Relaxed structures from a DFT study of O at the Σ7 (321)[-111] symmetric tilt grain boundary in fcc Cu

They can include metastable forms and reference structures, such as a clean host or a free molecule. Learned potentials proposed many of the starting structures, and made any amorphous part.

A slab (Cu199O), relaxed in r2SCAN with the first 32 atoms held:
200
Lattice="8.2576 -3.8621 0 8.2576 7.7243 0 0 0 36.37" pbc="T T F"
Cu 4.974 -0.899 16.291
Cu 11.168 -0.899 16.291
Cu 9.103 2.963 16.291
Cu 15.297 2.963 16.291
Cu 6.921 -2.365 17.173
Cu 4.856 1.497 17.173
Cu 11.05 1.497 17.173
Cu 8.985 5.359 17.173
Cu 0.884 0.216 17.443
Cu 7.078 0.216 17.443
Cu 5.014 4.078 17.443
Cu 11.207 4.078 17.443
Cu 2.869 -1.207 17.562
Cu 9.063 -1.207 17.562
Cu 6.998 2.655 17.562
Cu 13.192 2.655 17.562
Cu 5.237 -0.889 18.631
Cu 11.431 -0.889 18.631
Cu 9.366 2.973 18.631
Cu 15.559 2.973 18.631
Cu 3.312 0.571 19.028
Cu 9.506 0.571 19.028
Cu 7.441 4.433 19.028
Cu 13.635 4.433 19.028
Cu 9.502 -2.153 19.629
Cu 7.438 1.709 19.629
Cu 13.631 1.709 19.629
Cu 11.566 5.571 19.629
Cu 7.442 -0.772 19.793
Cu 5.377 3.09 19.793
Cu 11.571 3.09 19.793
Cu 9.506 6.952 19.793
O 10.715 -0.374 6.213
Cu 13.287 1.021 6.474
Cu 6.969 1.075 6.526
Cu 11.192 4.842 6.517
Cu 8.959 -0.319 6.828
Cu 2.928 -0.454 6.943
Cu 7.025 3.519 6.914
Cu 13.223 3.473 6.919
Cu 4.973 -1.781 7.323
Cu 2.882 1.998 7.251
Cu 9.041 2.173 7.34
Cu 7.017 5.981 7.34
Cu 11.151 0.764 7.692
Cu 7.016 -3.135 7.782
Cu 4.923 0.693 7.796
Cu 9.082 4.621 7.767
Cu 6.99 -0.68 8.221
Cu 4.949 3.158 8.241
Cu 9.067 7.078 8.215
Cu 11.121 3.172 8.251
Cu 9.057 -2.046 8.693
Cu 6.994 1.829 8.781
Cu 13.187 1.808 8.757
Cu 11.129 5.675 8.781
Cu 9.07 0.446 9.203
Cu 2.866 0.465 9.204
Cu 7.017 4.319 9.243
Cu 13.214 4.313 9.24
Cu 4.957 -0.932 9.717
Cu 11.14 -0.93 9.659
Cu 9.082 2.946 9.708
Cu 15.284 2.941 9.693
Cu 11.139 1.537 10.138
Cu 7.031 -2.297 10.164
Cu 4.947 1.549 10.182
Cu 9.082 5.427 10.181
Cu 0.832 0.176 10.636
Cu 4.949 4.019 10.646
Cu 7.019 0.166 10.651
Cu 11.151 4.026 10.658
Cu 2.894 -1.202 11.134
Cu 9.092 -1.208 11.118
Cu 13.217 2.646 11.129
Cu 7.021 2.65 11.143
Cu 2.897 1.278 11.589
Cu 9.09 1.273 11.588
Cu 7.02 5.139 11.601
Cu 13.222 5.135 11.606
Cu 4.956 -0.095 12.09
Cu 11.15 -0.101 12.066
Cu 9.088 3.768 12.085
Cu 15.285 3.768 12.073
Cu 7.033 -1.48 12.569
Cu 4.966 2.381 12.582
Cu 11.159 2.375 12.56
Cu 9.094 6.248 12.572
Cu 9.093 -2.875 13.029
Cu 7.027 0.982 13.039
Cu 13.215 0.981 13.034
Cu 11.156 4.847 13.037
Cu 2.895 -0.373 13.526
Cu 9.09 -0.374 13.519
Cu 7.025 3.489 13.528
Cu 13.218 3.483 13.523
Cu 4.97 -1.744 13.965
Cu 2.905 2.119 13.96
Cu 9.098 2.117 13.959
Cu 7.032 5.981 13.962
Cu 7.027 -3.119 14.477
Cu 4.961 0.745 14.488
Cu 11.153 0.742 14.475
Cu 9.089 4.607 14.482
Cu 7.054 -0.685 15.024
Cu 4.989 3.179 15.024
Cu 11.178 3.178 15.016
Cu 9.114 7.043 15.019
Cu 9.081 -2.076 15.37
Cu 7.018 1.785 15.374
Cu 13.207 1.784 15.371
Cu 11.143 5.648 15.374
Cu 2.905 0.519 15.898
Cu 9.103 0.518 15.897
Cu 7.036 4.383 15.899
Cu 13.228 4.38 15.894
Cu 7.445 -3.176 20.478
Cu 5.38 0.686 20.478
Cu 11.573 0.687 20.479
Cu 9.509 4.549 20.477
Cu 5.398 -1.774 20.98
Cu 3.333 2.089 20.98
Cu 9.527 2.088 20.98
Cu 7.462 5.95 20.981
Cu 3.299 -0.412 21.388
Cu 9.491 -0.413 21.389
Cu 7.427 3.45 21.389
Cu 13.621 3.449 21.389
Cu 1.25 0.925 21.917
Cu 7.442 0.926 21.917
Cu 5.378 4.788 21.917
Cu 11.572 4.787 21.918
Cu 7.452 -1.522 22.348
Cu 5.387 2.34 22.348
Cu 11.581 2.34 22.349
Cu 9.517 6.201 22.348
Cu 5.369 -0.141 22.868
Cu 11.562 -0.141 22.867
Cu 9.498 3.721 22.867
Cu 15.692 3.721 22.868
Cu 3.313 1.232 23.336
Cu 9.506 1.232 23.335
Cu 7.442 5.094 23.336
Cu 13.635 5.094 23.337
Cu 3.307 -1.25 23.794
Cu 9.5 -1.251 23.794
Cu 7.436 2.611 23.794
Cu 13.629 2.611 23.794
Cu 1.245 0.122 24.29
Cu 7.438 0.122 24.29
Cu 5.373 3.984 24.291
Cu 11.567 3.984 24.291
Cu 7.438 -2.352 24.764
Cu 5.373 1.511 24.764
Cu 11.567 1.51 24.764
Cu 9.502 5.373 24.763
Cu 5.371 -0.978 25.247
Cu 3.306 2.884 25.247
Cu 9.499 2.883 25.247
Cu 7.435 6.746 25.248
Cu 3.305 0.395 25.724
Cu 9.498 0.394 25.724
Cu 7.434 4.256 25.724
Cu 13.628 4.257 25.725
Cu 9.493 -2.078 26.193
Cu 7.428 1.784 26.192
Cu 13.622 1.784 26.194
Cu 11.557 5.647 26.193
Cu 7.433 -0.693 26.678
Cu 5.369 3.169 26.678
Cu 11.562 3.169 26.678
Cu 9.498 7.032 26.678
Cu 7.427 -3.173 27.143
Cu 5.363 0.689 27.143
Cu 11.556 0.689 27.142
Cu 9.492 4.551 27.142
Cu 5.344 -1.806 27.609
Cu 3.279 2.056 27.609
Cu 9.472 2.056 27.608
Cu 7.408 5.918 27.609
Cu 3.273 -0.463 28.146
Cu 9.466 -0.463 28.145
Cu 7.401 3.399 28.145
Cu 13.595 3.399 28.146
Cu 7.414 0.95 28.615
Cu 1.221 0.95 28.615
Cu 5.35 4.812 28.615
Cu 11.544 4.812 28.615
Cu 7.427 -1.519 29.064
Cu 5.362 2.343 29.064
Cu 11.555 2.342 29.063
Cu 9.491 6.205 29.063
Cu 5.36 -0.149 29.469
Cu 11.552 -0.149 29.468
Cu 9.488 3.713 29.466
Cu 15.682 3.713 29.468
Cu 3.33 1.245 29.865
Cu 9.523 1.245 29.863
Cu 7.458 5.107 29.864
Cu 13.652 5.107 29.864

A slab (Cu199O), relaxed in r2SCAN with the first 32 atoms held:
200
Lattice="8.2576 -3.8621 0 8.2576 7.7243 0 0 0 36.37" pbc="T T F"
Cu 4.974 -0.899 16.291
Cu 11.168 -0.899 16.291
Cu 9.103 2.963 16.291
Cu 15.297 2.963 16.291
Cu 6.921 -2.365 17.173
Cu 4.856 1.497 17.173
Cu 11.05 1.497 17.173
Cu 8.985 5.359 17.173
Cu 0.884 0.216 17.443
Cu 7.078 0.216 17.443
Cu 5.014 4.078 17.443
Cu 11.207 4.078 17.443
Cu 2.869 -1.207 17.562
Cu 9.063 -1.207 17.562
Cu 6.998 2.655 17.562
Cu 13.192 2.655 17.562
Cu 5.237 -0.889 18.631
Cu 11.431 -0.889 18.631
Cu 9.366 2.973 18.631
Cu 15.559 2.973 18.631
Cu 3.312 0.571 19.028
Cu 9.506 0.571 19.028
Cu 7.441 4.433 19.028
Cu 13.635 4.433 19.028
Cu 9.502 -2.153 19.629
Cu 7.438 1.709 19.629
Cu 13.631 1.709 19.629
Cu 11.566 5.571 19.629
Cu 7.442 -0.772 19.793
Cu 5.377 3.09 19.793
Cu 11.571 3.09 19.793
Cu 9.506 6.952 19.793
Cu 9.113 -2.84 6.508
Cu 7.048 1.021 6.507
Cu 13.242 1.021 6.507
Cu 11.177 4.884 6.508
Cu 2.887 -0.373 6.901
Cu 9.08 -0.374 6.899
Cu 7.015 3.488 6.9
Cu 13.209 3.488 6.9
Cu 4.952 -1.745 7.309
Cu 2.888 2.117 7.309
Cu 9.08 2.117 7.309
Cu 7.016 5.979 7.31
Cu 7.005 -3.139 7.753
Cu 4.94 0.724 7.754
Cu 11.133 0.723 7.754
Cu 9.069 4.585 7.753
Cu 6.991 -0.69 8.22
Cu 4.927 3.172 8.222
Cu 11.12 3.172 8.221
Cu 9.056 7.034 8.221
Cu 9.062 -2.031 8.762
Cu 6.997 1.831 8.762
Cu 13.19 1.831 8.762
Cu 11.126 5.693 8.763
Cu 2.887 0.46 9.225
Cu 9.08 0.46 9.225
Cu 7.015 4.322 9.225
Cu 13.209 4.322 9.225
Cu 4.957 -0.919 9.695
Cu 11.15 -0.919 9.695
Cu 9.085 2.943 9.694
Cu 15.279 2.943 9.695
Cu 7.018 -2.303 10.171
Cu 4.954 1.559 10.172
Cu 11.146 1.559 10.172
Cu 9.082 5.422 10.171
Cu 0.829 0.166 10.642
Cu 7.022 0.166 10.641
Cu 4.958 4.028 10.642
Cu 11.151 4.028 10.642
Cu 2.896 -1.208 11.13
Cu 9.09 -1.209 11.129
Cu 7.025 2.653 11.129
Cu 13.219 2.653 11.13
Cu 2.897 1.278 11.597
Cu 9.09 1.278 11.597
Cu 7.025 5.14 11.598
Cu 13.219 5.14 11.597
Cu 4.96 -0.094 12.08
Cu 11.153 -0.094 12.08
Cu 9.089 3.768 12.079
Cu 15.282 3.769 12.079
Cu 7.032 -1.478 12.572
Cu 4.968 2.384 12.573
Cu 11.161 2.384 12.573
Cu 9.096 6.247 12.573
Cu 9.091 -2.877 13.033
Cu 7.027 0.985 13.033
Cu 13.22 0.986 13.033
Cu 11.155 4.848 13.033
Cu 2.897 -0.373 13.524
Cu 9.09 -0.373 13.522
Cu 7.025 3.49 13.523
Cu 13.219 3.49 13.523
Cu 4.971 -1.743 13.963
Cu 2.907 2.119 13.963
Cu 9.1 2.119 13.963
Cu 7.035 5.982 13.963
Cu 7.027 -3.118 14.479
Cu 4.962 0.744 14.48
Cu 11.155 0.744 14.481
Cu 9.091 4.606 14.48
Cu 7.052 -0.684 15.02
Cu 4.988 3.179 15.021
Cu 11.181 3.179 15.02
Cu 9.117 7.041 15.02
Cu 9.082 -2.076 15.37
Cu 7.017 1.785 15.37
Cu 13.211 1.785 15.371
Cu 11.146 5.647 15.371
Cu 2.907 0.519 15.899
Cu 9.1 0.518 15.897
Cu 7.037 4.381 15.897
Cu 13.231 4.381 15.898
Cu 7.445 -3.173 20.478
Cu 5.381 0.687 20.479
Cu 11.571 0.688 20.474
Cu 9.509 4.549 20.477
Cu 5.397 -1.772 20.981
Cu 3.334 2.089 20.976
Cu 9.524 2.088 20.984
Cu 7.462 5.953 20.979
Cu 3.298 -0.411 21.385
Cu 9.49 -0.412 21.391
Cu 7.427 3.45 21.389
Cu 13.62 3.453 21.385
Cu 1.25 0.929 21.917
Cu 7.443 0.927 21.92
Cu 5.376 4.788 21.911
Cu 11.571 4.786 21.914
Cu 9.518 6.203 22.346
Cu 7.451 -1.519 22.35
Cu 5.387 2.339 22.35
Cu 11.577 2.338 22.351
Cu 5.369 -0.14 22.87
Cu 11.56 -0.14 22.86
Cu 9.497 3.723 22.871
Cu 15.692 3.725 22.865
Cu 3.314 1.233 23.331
Cu 9.506 1.228 23.348
Cu 7.441 5.096 23.329
Cu 13.634 5.094 23.338
Cu 3.308 -1.252 23.789
Cu 9.499 -1.25 23.802
Cu 7.437 2.612 23.795
Cu 13.627 2.612 23.782
Cu 1.245 0.125 24.291
Cu 7.442 0.124 24.298
Cu 5.372 3.988 24.279
Cu 11.562 3.984 24.288
Cu 7.441 -2.347 24.767
Cu 5.378 1.512 24.766
Cu 11.564 1.508 24.768
Cu 9.499 5.382 24.768
Cu 5.378 -0.975 25.248
Cu 3.306 2.893 25.232
Cu 9.495 2.878 25.248
Cu 7.434 6.752 25.237
Cu 3.304 0.391 25.71
Cu 7.433 4.266 25.709
Cu 13.628 4.256 25.716
Cu 9.501 0.391 25.761
Cu 9.5 -2.072 26.213
Cu 7.437 1.792 26.198
Cu 13.621 1.791 26.178
Cu 11.552 5.649 26.184
Cu 7.447 -0.689 26.694
Cu 5.377 3.183 26.666
Cu 11.548 3.168 26.665
Cu 9.494 7.051 26.698
Cu 7.438 -3.176 27.144
Cu 5.362 0.684 27.14
Cu 9.485 4.544 27.126
Cu 11.552 0.688 27.158
Cu 3.326 2.046 27.547
Cu 5.336 -1.818 27.596
Cu 7.395 5.917 27.598
Cu 9.478 2.029 27.674
Cu 3.274 -0.468 28.135
Cu 7.416 3.411 28.122
Cu 13.584 3.408 28.123
Cu 9.456 -0.416 28.207
Cu 7.406 0.964 28.583
Cu 5.34 4.819 28.618
Cu 11.526 4.81 28.6
Cu 1.203 0.96 28.674
Cu 7.364 -1.53 29.039
Cu 11.545 2.343 29.021
Cu 5.403 2.35 29.046
Cu 9.47 6.212 29.051
Cu 9.485 3.745 29.43
Cu 5.355 -0.149 29.46
Cu 11.598 -0.123 29.476
Cu 15.633 3.691 29.462
O 10.204 -1.414 29.853
Cu 3.411 1.215 29.875
Cu 7.445 5.097 29.858
Cu 13.61 5.1 29.864
